Relaxed point defects in Zr3Ni3Sb4 (I-43d)

Each is one defect in a periodic cell, named by the atoms that it adds and removes. Nearby atoms may have rearranged, and its site needn't be the most stable one. Unless it was free, the lattice is the bulk crystal's, which may come from another functional.

Ni in place of one Sb atom (Ni25Sb31Zr24, charge -1, atomic moments summing to 1.6 μB), relaxed in r2SCAN:
80
Lattice="-9.0928 -9.0928 0 -9.0928 0 -9.0928 0 -9.0928 -9.0928" pbc="T T T"
Ni -17.569 -17.563 -17.57
Sb -12.097 -10.624 -16.627
Zr -12.507 -13.646 -15.914
Ni -10.215 -9.049 -15.922
Sb -15.229 -15.231 -15.231
Ni -13.646 -11.364 -14.763
Zr -9.155 -6.838 -14.779
Sb -9.835 -12.878 -14.38
Sb -8.337 -9.795 -14.439
Ni -11.37 -14.764 -13.655
Zr -15.912 -12.507 -13.638
Zr -11.37 -10.218 -13.635
Ni -6.819 -7.958 -13.639
Sb -12.906 -12.906 -12.905
Sb -14.38 -9.83 -12.882
Sb -5.276 -9.822 -12.893
Zr -13.639 -15.92 -12.48
Ni -9.072 -11.338 -12.515
Sb -10.62 -16.628 -12.102
Sb -10.625 -7.551 -12.092
Sb -7.559 -6.078 -12.106
Ni -14.766 -13.647 -11.374
Zr -10.227 -13.627 -11.365
Ni -12.509 -9.083 -11.351
Zr -7.953 -9.095 -11.369
Ni -3.386 -9.092 -11.364
Zr -10.215 -4.524 -11.35
Sb -16.625 -12.098 -10.621
Sb -7.553 -12.094 -10.631
Sb -10.621 -10.624 -10.624
Ni -9.054 -15.919 -10.218
Zr -13.634 -11.363 -10.219
Zr -4.529 -11.343 -10.186
Ni -9.087 -6.813 -10.221
Sb -12.879 -14.382 -9.834
Sb -14.43 -8.342 -9.797
Sb -5.256 -8.345 -9.819
Sb -12.893 -5.273 -9.822
Zr -6.849 -14.8 -9.155
Ni -11.334 -12.514 -9.084
Ni -15.914 -10.216 -9.059
Ni -6.816 -10.223 -9.1
Zr -11.362 -7.944 -9.085
Zr -2.145 -7.947 -9.054
Zr -6.814 -5.675 -9.095
Ni -11.353 -3.388 -9.093
Sb -9.792 -14.436 -8.346
Sb -8.348 -8.348 -8.349
Sb -9.819 -5.255 -8.35
Ni -13.634 -6.828 -7.959
Zr -9.079 -11.367 -7.926
Ni -4.531 -6.809 -7.95
Zr -9.055 -2.147 -7.921
Sb -6.072 -12.106 -7.556
Sb -12.095 -10.632 -7.558
Sb -6.066 -3.027 -7.557
Ni -7.959 -13.639 -6.832
Zr -14.795 -9.147 -6.84
Ni -10.222 -9.088 -6.822
Zr -5.685 -9.086 -6.81
Zr -3.388 -4.554 -6.815
Ni -7.954 -4.537 -6.811
Sb -12.104 -7.555 -6.077
Sb -3.029 -7.557 -6.063
Sb -6.077 -6.073 -6.081
Zr -9.094 -6.81 -5.655
Ni -4.532 -2.266 -5.674
Sb -9.825 -12.887 -5.275
Sb -8.347 -9.818 -5.255
Zr -11.356 -10.204 -4.534
Ni -6.8 -7.946 -4.545
Ni -2.271 -5.674 -4.538
Zr -6.811 -3.398 -4.548
Sb -3.799 -3.797 -3.796
Ni -9.084 -11.356 -3.386
Zr -4.548 -6.817 -3.371
Sb -7.558 -6.067 -3.027
Ni -5.674 -4.532 -2.276
Zr -7.934 -9.063 -2.139
Sb -1.512 -1.515 -1.511

Sb in place of one Ni atom (Ni23Sb33Zr24, charge +3), relaxed in r2SCAN:
80
Lattice="-9.0928 -9.0928 0 -9.0928 0 -9.0928 0 -9.0928 -9.0928" pbc="T T T"
Sb -17.463 -17.447 -17.443
Sb -12.094 -10.623 -16.658
Zr -12.492 -13.601 -15.95
Ni -10.231 -9.094 -15.92
Sb -15.214 -15.171 -15.172
Ni -13.611 -11.37 -14.77
Zr -9.104 -6.82 -14.771
Sb -9.858 -12.882 -14.386
Sb -8.371 -9.845 -14.381
Ni -11.35 -14.796 -13.652
Zr -15.859 -12.579 -13.644
Zr -11.364 -10.213 -13.644
Ni -6.844 -7.956 -13.643
Sb -12.879 -12.931 -12.916
Sb -14.32 -9.83 -12.895
Sb -5.331 -9.846 -12.896
Ni -9.101 -11.38 -12.5
Zr -13.696 -15.925 -12.376
Sb -10.63 -16.675 -12.127
Sb -10.589 -7.548 -12.129
Sb -7.592 -6.088 -12.105
Ni -14.79 -13.659 -11.411
Zr -10.261 -13.634 -11.377
Ni -12.482 -9.058 -11.361
Zr -7.945 -9.124 -11.4
Ni -3.413 -9.141 -11.368
Zr -10.212 -4.533 -11.369
Sb -16.677 -12.108 -10.652
Sb -7.545 -12.094 -10.641
Sb -10.637 -10.628 -10.627
Zr -13.71 -11.388 -10.345
Ni -9.099 -15.917 -10.244
Zr -4.525 -11.38 -10.206
Ni -9.095 -6.831 -10.221
Sb -12.892 -14.372 -9.846
Sb -14.41 -8.349 -9.839
Sb -5.265 -8.35 -9.821
Sb -12.903 -5.286 -9.825
Zr -11.425 -7.912 -9.216
Zr -6.838 -14.774 -9.113
Ni -11.335 -12.524 -9.115
Ni -6.758 -10.26 -9.117
Ni -15.947 -10.238 -9.117
Zr -2.256 -7.966 -9.103
Zr -6.787 -5.592 -9.11
Ni -11.348 -3.423 -9.106
Sb -8.137 -8.318 -8.485
Sb -9.849 -14.42 -8.366
Sb -9.827 -5.313 -8.34
Zr -9.053 -11.518 -8.062
Ni -13.697 -6.81 -7.981
Ni -4.518 -6.805 -7.968
Zr -9.102 -2.283 -7.928
Sb -12.44 -10.72 -7.797
Sb -6.044 -12.102 -7.56
Sb -6.112 -3.02 -7.573
Ni -7.957 -13.622 -6.88
Zr -14.896 -9.103 -6.816
Zr -5.598 -9.075 -6.808
Ni -7.965 -4.566 -6.802
Zr -3.394 -4.56 -6.814
Sb -10.284 -9.131 -6.687
Sb -2.995 -7.552 -6.086
Sb -6.021 -6.049 -6.09
Sb -12.416 -7.411 -5.977
Ni -4.579 -2.271 -5.691
Zr -8.955 -6.694 -5.545
Sb -9.815 -12.867 -5.314
Sb -8.065 -9.818 -5.111
Ni -2.253 -5.666 -4.566
Zr -6.838 -3.418 -4.552
Ni -6.68 -7.889 -4.505
Zr -11.477 -10.388 -4.354
Sb -3.831 -3.829 -3.821
Ni -9.088 -11.347 -3.428
Zr -4.5 -6.802 -3.366
Sb -7.533 -6.077 -2.987
Ni -5.677 -4.535 -2.272
Zr -7.922 -9.062 -2.221
Sb -1.495 -1.538 -1.498

Sb in place of one Ni atom (Ni23Sb33Zr24, charge -1), loosely relaxed in r2SCAN:
80
Lattice="-9.0928 -9.0928 0 -9.0928 0 -9.0928 0 -9.0928 -9.0928" pbc="T T T"
Sb -17.469 -17.458 -17.463
Sb -12.095 -10.635 -16.671
Zr -12.532 -13.619 -15.953
Ni -10.23 -9.11 -15.93
Sb -15.285 -15.144 -15.194
Ni -13.596 -11.382 -14.778
Zr -9.121 -6.817 -14.783
Sb -9.867 -12.836 -14.373
Sb -8.366 -9.848 -14.398
Ni -6.858 -7.954 -13.665
Ni -11.335 -14.758 -13.622
Zr -15.83 -12.592 -13.649
Zr -11.373 -10.211 -13.635
Sb -12.896 -12.926 -12.887
Sb -14.336 -9.849 -12.895
Sb -5.29 -9.839 -12.93
Ni -9.092 -11.351 -12.491
Zr -13.702 -15.951 -12.382
Sb -10.596 -7.567 -12.107
Sb -7.582 -6.101 -12.087
Zr -10.252 -13.632 -11.367
Ni -3.381 -9.15 -11.433
Ni -12.481 -9.094 -11.368
Zr -7.896 -9.141 -11.423
Ni -14.782 -13.676 -11.34
Zr -10.197 -4.552 -11.347
Sb -16.661 -12.135 -10.642
Sb -7.553 -12.131 -10.642
Sb -10.616 -10.63 -10.592
Zr -13.678 -11.399 -10.288
Zr -4.514 -11.409 -10.258
Ni -9.115 -15.92 -10.232
Ni -9.093 -6.849 -10.203
Sb -14.42 -8.369 -9.856
Sb -5.233 -8.382 -9.861
Sb -12.889 -14.397 -9.839
Sb -12.913 -5.305 -9.842
Ni -6.689 -10.305 -9.185
Zr -11.476 -7.936 -9.159
Zr -6.868 -14.725 -9.1
Ni -11.374 -12.532 -9.119
Ni -15.956 -10.251 -9.118
Zr -2.25 -7.976 -9.122
Zr -6.807 -5.652 -9.086
Ni -11.356 -3.44 -9.112
Sb -8.073 -8.392 -8.527
Sb -9.842 -14.364 -8.362
Sb -9.86 -5.344 -8.313
Ni -13.773 -6.78 -8.001
Ni -4.506 -6.847 -7.975
Zr -9.092 -2.31 -7.955
Zr -9.153 -11.255 -7.875
Sb -12.304 -10.697 -7.699
Sb -6.078 -12.096 -7.558
Sb -6.089 -3.03 -7.579
Ni -8 -13.574 -6.878
Zr -14.881 -9.104 -6.845
Zr -5.612 -9.086 -6.831
Zr -3.439 -4.557 -6.83
Ni -7.963 -4.546 -6.806
Sb -10.248 -8.65 -6.642
Sb -2.989 -7.566 -6.087
Sb -6.018 -6.074 -6.092
Sb -12.56 -7.361 -5.917
Ni -4.588 -2.288 -5.697
Zr -8.92 -6.532 -5.397
Sb -9.828 -12.89 -5.294
Sb -8.044 -10.05 -5.195
Ni -2.26 -5.686 -4.563
Zr -11.33 -10.333 -4.541
Ni -6.746 -7.947 -4.54
Zr -6.811 -3.405 -4.544
Sb -3.793 -3.814 -3.829
Ni -9.122 -11.402 -3.388
Zr -4.498 -6.831 -3.397
Sb -10.62 -7.584 -3.041
Sb -7.493 -6.108 -2.933
Zr -7.942 -9.113 -2.295
Ni -5.659 -4.545 -2.308
Sb -1.527 -1.55 -1.529

One Zr vacancy (Ni48Sb64Zr47, charge -4), relaxed in r2SCAN:
159
Lattice="9.0928 9.0928 -9.0928 9.0928 9.0928 9.0928 9.0928 -9.0928 -9.0928" pbc="T T T"
Ni 17.047 0.001 -15.914
Sb 15.177 1.535 -15.178
Zr 18.223 2.25 -14.787
Zr 15.924 -1.148 -13.631
Ni 15.913 3.402 -13.64
Zr 13.647 2.274 -12.5
Sb 16.654 1.525 -12.107
Sb 19.718 3.035 -12.086
Ni 12.487 -4.534 -11.369
Ni 14.77 0.003 -11.362
Ni 12.517 4.547 -11.38
Zr 17.066 4.541 -11.374
Ni 21.61 4.549 -11.354
Sb 16.634 -1.534 -10.611
Sb 19.728 6.08 -10.634
Sb 16.649 7.545 -10.635
Zr 13.631 -2.272 -10.226
Ni 18.185 2.261 -10.228
Zr 13.619 6.841 -10.174
Zr 22.741 6.82 -10.23
Sb 12.893 0.741 -9.833
Sb 14.381 3.818 -9.828
Ni 11.288 7.966 -9.19
Zr 11.387 -5.74 -9.069
Ni 11.362 -1.134 -9.092
Zr 15.909 1.14 -9.091
Zr 20.462 3.401 -9.092
Zr 11.379 3.463 -9.071
Ni 15.946 5.663 -9.097
Ni 20.464 7.956 -9.098
Sb 9.834 -8.328 -8.351
Sb 9.834 0.745 -8.352
Sb 17.46 3.793 -8.357
Sb 18.92 9.824 -8.358
Sb 8.359 3.823 -8.347
Zr 9.092 -2.273 -7.962
Ni 13.629 2.273 -7.959
Zr 18.172 6.812 -7.962
Zr 9.129 6.845 -7.944
Sb 12.106 -3.027 -7.564
Sb 21.195 6.081 -7.56
Sb 15.176 7.563 -7.584
Sb 24.27 7.558 -7.553
Sb 15.171 -1.537 -7.549
Sb 12.084 6.176 -7.541
Ni 10.232 -4.546 -6.828
Ni 7.956 0.001 -6.821
Zr 12.499 0.002 -6.819
Ni 17.049 0.001 -6.821
Ni 10.231 4.548 -6.812
Ni 19.326 4.542 -6.819
Zr 14.763 4.58 -6.828
Ni 17.051 9.094 -6.821
Zr 21.598 9.095 -6.819
Sb 6.08 1.531 -6.073
Sb 15.17 1.538 -6.09
Sb 12.106 3.03 -6.075
Sb 15.174 10.621 -6.054
Sb 12.085 12.017 -6.095
Ni 13.63 -2.271 -5.679
Zr 9.093 2.275 -5.676
Zr 18.188 2.274 -5.685
Ni 13.716 6.727 -5.693
Ni 22.724 6.817 -5.683
Zr 18.173 11.375 -5.676
Sb 8.36 -3.823 -5.291
Sb 9.831 -0.742 -5.286
Sb 8.353 5.279 -5.269
Sb 17.442 5.286 -5.293
Sb 9.833 8.331 -5.288
Sb 18.918 8.363 -5.282
Zr 11.382 -3.458 -4.564
Ni 15.91 3.409 -4.561
Zr 11.39 5.745 -4.569
Zr 15.87 7.965 -4.57
Zr 6.818 -1.146 -4.545
Zr 15.907 -1.136 -4.546
Ni 11.362 1.137 -4.549
Ni 6.815 3.4 -4.539
Zr 20.449 5.687 -4.543
Ni 11.288 10.223 -4.451
Ni 20.465 10.23 -4.543
Ni 15.945 12.523 -4.545
Sb 12.918 8.376 -3.904
Sb 5.298 -3.804 -3.811
Sb 3.803 -0.743 -3.795
Sb 12.891 -0.74 -3.806
Sb 5.275 5.274 -3.81
Sb 14.382 5.267 -3.789
Sb 21.993 8.354 -3.81
Sb 14.383 14.369 -3.81
Zr 13.617 11.346 -3.462
Ni 9.097 -2.284 -3.419
Zr 4.529 2.249 -3.354
Zr 13.631 2.273 -3.412
Ni 9.058 6.818 -3.389
Ni 18.183 6.82 -3.415
Sb 7.549 1.528 -2.998
Sb 16.635 1.537 -3.029
Sb 10.615 3.012 -3.017
Sb 19.716 3.012 -3.004
Sb 16.652 10.642 -3.006
Sb 19.729 12.107 -3.004
Ni 5.678 -0.009 -2.276
Zr 10.212 -0.004 -2.267
Ni 14.771 -0.002 -2.278
Zr 7.943 4.542 -2.266
Ni 12.488 4.537 -2.274
Zr 17.037 4.555 -2.28
Zr 10.234 9.083 -2.307
Ni 14.772 9.103 -2.272
Zr 19.305 9.095 -2.277
Zr 17.065 13.648 -2.266
Sb 19.717 15.151 -1.552
Sb 16.655 -1.523 -1.531
Sb 10.623 6.082 -1.544
Sb 19.708 6.082 -1.529
Sb 16.642 7.567 -1.547
Ni 18.152 2.277 -1.157
Zr 13.623 6.845 -1.192
Ni 9.092 2.274 -1.13
Ni 18.191 11.378 -1.126
Sb 5.285 3.828 -0.758
Sb 12.896 9.837 -0.752
Sb 12.903 0.738 -0.736
Sb 14.367 3.819 -0.737
Sb 14.389 12.899 -0.734
Sb 3.827 0.722 -0.642
Zr 6.78 1.132 0.027
Zr 15.927 1.151 -0.006
Zr 11.355 3.41 -0.002
Ni 6.817 5.686 0.012
Ni 15.908 5.694 -0.009
Ni 11.375 7.952 0
Zr 15.914 10.243 0.001
Ni 15.913 14.784 -0.001
Sb 8.348 3.808 0.746
Sb 17.445 3.815 0.722
Sb 9.835 9.82 0.731
Ni 13.631 2.277 1.138
Ni 4.623 2.371 1.149
Zr 9.094 6.82 1.139
Ni 13.643 11.363 1.14
Sb 12.112 6.078 1.531
Sb 15.173 7.563 1.527
Zr 5.671 4.512 2.285
Zr 14.78 4.54 2.271
Ni 10.234 4.552 2.269
Zr 12.509 9.094 2.274
Zr 14.779 13.644 2.279
Sb 12.102 3.014 3.014
Sb 12.11 12.109 3.014
Ni 13.644 6.823 3.408
Sb 8.369 5.3 3.81
Sb 9.833 8.367 3.816
Zr 11.373 5.695 4.548
Ni 11.375 10.233 4.545
Ni 9.091 6.832 5.683
Zr 10.233 9.102 6.857
